Relaxed point defects in BaPdS2 (Cmcm)

Each is one defect in a periodic cell, named by the atoms that it adds and removes. Nearby atoms may have rearranged, and its site needn't be the most stable one. Unless it was free, the lattice is the bulk crystal's, which may come from another functional.

One S vacancy (Ba16Pd16S31), relaxed in r2SCAN:
63
Lattice="6.833 -10.7132 0 6.833 10.7132 0 -20.4991 0 11.3035" pbc="T T T"
Pd 3.445 5.358 0.003
Pd 6.62 -10.655 0.099
S 1.821 -4.385 1.413
S 5.057 -4.371 1.413
Ba 3.429 -1.669 1.413
S 8.28 0.95 1.413
S 5.027 1.041 1.413
S -1.784 1.181 1.413
Ba 0.008 3.722 1.413
Ba 6.784 3.722 1.413
S 1.829 6.376 1.413
S 5.044 6.387 1.413
Ba 3.492 9.133 1.413
Pd -0.213 0.058 2.727
Pd 3.439 -5.381 2.829
Pd 6.684 -0.01 2.842
Pd 3.445 5.358 2.823
S 1.558 -0.832 3.911
S 1.822 -6.381 4.241
S -1.758 -6.335 4.236
Ba 0.06 -3.687 4.205
S -5.302 -0.971 4.186
Ba -3.39 1.6 4.242
S -1.784 4.331 4.247
S 1.838 4.298 4.215
Ba 0.033 6.955 4.236
S -1.708 -1.111 4.349
S -1.655 9.643 4.35
Ba 3.551 1.629 4.441
Pd 0.048 0.031 5.516
Pd -3.388 -5.368 5.645
Pd -6.828 -0.031 5.717
Pd -3.394 5.343 5.657
Ba -6.754 -6.977 7.05
Ba -3.334 -1.645 7.015
S -12.018 0.961 7.02
S -1.556 1.039 6.985
S -8.609 -4.384 7.069
S -5 -4.33 7.055
Ba -10.167 -1.645 7.114
S -8.389 1.039 7.144
S -5.185 0.961 7.109
Ba -6.754 3.736 7.08
S -8.609 6.329 7.06
S -5 6.384 7.074
Pd -13.661 -0.031 8.412
Pd -10.221 -5.368 8.485
Pd -10.227 5.343 8.472
Pd -6.785 0.031 8.613
Ba -10.115 -9.084 9.688
S -15.321 -1.07 9.78
S -8.541 -1.111 9.78
S -11.828 -6.415 9.914
S -8.591 -6.335 9.893
Ba -13.633 -3.758 9.893
Ba -6.773 -3.687 9.924
S -12.135 -0.971 9.943
Ba -10.223 1.6 9.888
S -11.844 4.333 9.888
S -8.617 4.331 9.882
S -12.108 9.881 10.219
Pd -17.06 -5.381 11.301
Pd -13.815 -0.01 11.287
